Relaxed surfaces of InGaBi2 (P-4m2)

Miller indices refer to the conventional cell with roughly a = 4.8 Å, c = 4.7 Å. A slab's termination, or an adsorbate's site, needn't be the most stable one. Unless it was free, the lattice is the bulk crystal's, which may come from another functional.

A (001) slab (6 Bi, 3 Ga and 3 In atoms), relaxed in r2SCAN+rVV10:
12
Lattice="4.7142 0 0 0 4.7142 0 0 0 28.5109" pbc="T T F"
Bi 2.357 0 7.293
In 0 0 9.081
Ga 2.357 2.357 9.078
Bi 0 2.357 10.96
Bi 2.357 0 12.403
In 0 0 14.255
Ga 2.357 2.357 14.255
Bi 0 2.357 16.108
Bi 2.357 0 17.551
In 0 0 19.43
Ga 2.357 2.357 19.433
Bi 0 2.357 21.218

A (103) slab (14 Bi, 7 Ga and 7 In atoms), relaxed in r2SCAN+rVV10 with the first 12 atoms held:
28
Lattice="4.7142 0 0 0 15.0589 0 0 0 26.8463" pbc="T T F"
In 0 7.981 11.399
Bi 2.357 13.045 11.52
Bi 0 0.704 12.088
Ga 2.357 5.767 12.209
In 0 3.554 13.018
Bi 2.357 8.617 13.139
Bi 0 11.335 13.707
Ga 2.357 1.34 13.828
In 0 14.185 14.638
Bi 2.357 4.19 14.758
Bi 0 6.908 15.327
Ga 2.357 11.972 15.447
Bi 0 13.912 7.269
In 0 1.514 8.456
Bi 0 9.525 8.887
Ga 2.357 14.504 8.979
In 0 12.329 9.798
Bi 2.357 2.325 9.997
Bi 0 5.141 10.501
Ga 2.357 10.165 10.564
In 0 9.776 16.281
Bi 2.357 14.789 16.35
Ga 2.357 7.636 17.037
Bi 0 2.478 17.054
In 0 5.442 17.87
Bi 2.357 10.434 17.947
Ga 2.357 3.486 18.281
Bi 2.357 6.076 19.545

A (102) slab (14 Bi, 7 Ga and 7 In atoms), relaxed in r2SCAN+rVV10 with the first 14 atoms held:
28
Lattice="4.7142 0 0 0 10.7542 0 0 0 30.18" pbc="T T F"
Bi 2.357 10 11.612
Bi 0 2.019 11.765
In 0 4.976 12.256
Ga 2.357 2.91 13.389
Bi 2.357 5.867 13.88
Bi 0 8.64 14.033
In 0 0.843 14.523
Ga 2.357 9.531 15.657
Bi 2.357 1.734 16.147
Bi 0 4.507 16.3
In 0 7.464 16.791
Ga 2.357 5.398 17.924
Bi 2.357 8.355 18.415
Bi 0 0.374 18.568
Bi 0 10.214 7.252
In 0 2.283 7.975
Ga 2.357 0.299 8.86
Bi 2.357 3.245 9.436
Bi 0 6.14 9.521
In 0 9.075 10.008
Ga 2.357 7.027 11.112
In 0 3.347 19.07
Ga 2.357 1.327 20.155
Bi 2.357 4.245 20.649
Bi 0 7.087 20.985
In 0 10.106 21.327
Ga 2.357 8.228 22.098
Bi 2.357 0.229 22.898
